Relaxed crystal structures

Ta3MoSe2 (P4mm), relaxed in r2SCAN+rVV10:
{"group": "P4mm", "cell": {"a": 3.335, "c": 10.027}, "sites": [["Se", "1a", 0, 0, 0.14], ["Ta", "1b", 0.5, 0.5, 0.2647], ["Mo", "1a", 0, 0, 0.4185], ["Ta", "1b", 0.5, 0.5, 0.5675], ["Ta", "1a", 0, 0, 0.7321], ["Se", "1b", 0.5, 0.5, 0.8531]]}

Ta3MoSe2 (P4mm), relaxed in r2SCAN+rVV10:
{"group": "P4mm", "cell": {"a": 3.313, "c": 10.231}, "sites": [["Se", "1a", 0, 0, 0.14], ["Mo", "1b", 0.5, 0.5, 0.2602], ["Ta", "1a", 0, 0, 0.4159], ["Ta", "1b", 0.5, 0.5, 0.5714], ["Ta", "1a", 0, 0, 0.7294], ["Se", "1b", 0.5, 0.5, 0.8532]]}

TiTa3Se2 (P4mm), relaxed in r2SCAN:
{"group": "P4mm", "cell": {"a": 3.364, "c": 10.202}, "sites": [["Se", "1a", 0, 0, 0.15], ["Ti", "1b", 0.5, 0.5, 0.2539], ["Ta", "1a", 0, 0, 0.4191], ["Ta", "1b", 0.5, 0.5, 0.5693], ["Ta", "1a", 0, 0, 0.7288], ["Se", "1b", 0.5, 0.5, 0.8501]]}

Ti3Ta3Se8 (P-6), relaxed in r2SCAN+rVV10:
{"group": "P-6", "cell": {"a": 9.86, "c": 3.524}, "sites": [["Ta", "3j", 0.4902, 0.122, 0], ["Ti", "3k", 0.5096, 0.8845, 0.5], ["Se", "3j", 0.34, 0.2901, 0], ["Se", "3k", 0.6604, 0.7135, 0.5], ["Se", "1c", "1/3", "2/3", 0], ["Se", "1f", "2/3", "1/3", 0.5]]}

LiTaNb2Se6 (P6322), relaxed in r2SCAN+rVV10:
{"group": "P6_322", "cell": {"a": 6.021, "c": 13.316}, "sites": [["Ta", "2a", 0, 0, 0], ["Nb", "4f", "1/3", "2/3", 1.0004], ["Li", "2c", "1/3", "2/3", 0.25], ["Se", "12i", 0.3323, 0.004, 0.1242]]}

TaNb4Se4 (I4/m), relaxed in r2SCAN+rVV10:
{"group": "I4/m", "cell": {"a": 9.927, "c": 3.416}, "sites": [["Ta", "2a", 0, 0, 0], ["Nb", "8h", 0.3038, 0.3748, 0], ["Se", "8h", 0.0587, 0.2824, 0]]}

Ta2MoSe6 (Cm), relaxed in r2SCAN+rVV10:
{"group": "Cm", "cell": {"a": 5.9, "b": 10.222, "c": 6.722, "beta": 107}, "sites": [["Mo", "2a", 0, 0, 0], ["Ta", "4b", -0.0001, 0.3333, -0.0001], ["Se", "2a", 0.4147, 0, 0.2579], ["Se", "2a", 0.2433, 0, 0.7427], ["Se", "4b", 0.4214, 0.3355, 0.2578], ["Se", "4b", 0.2496, 0.3355, 0.7426]]}

TaNbMoSe6 (P1), relaxed in r2SCAN+rVV10:
{"group": "P1", "cell": {"a": 5.91, "b": 5.911, "c": 6.703, "alpha": 81.56, "beta": 107.06, "gamma": 119.99}, "sites": [["Mo", "1a", 0, 0, 0], ["Ta", "1a", 0.3334, 0.6667, -0.0001], ["Nb", "1a", 0.6668, 0.3334, 0], ["Se", "1a", 0.4135, -0.0015, 0.2587], ["Se", "1a", 0.2419, -0.0014, 0.7421], ["Se", "1a", 0.7573, 0.6724, 0.2587], ["Se", "1a", 0.0876, 0.329, 0.2587], ["Se", "1a", 0.5852, 0.6725, 0.7419], ["Se", "1a", 0.9156, 0.3291, 0.7419]]}
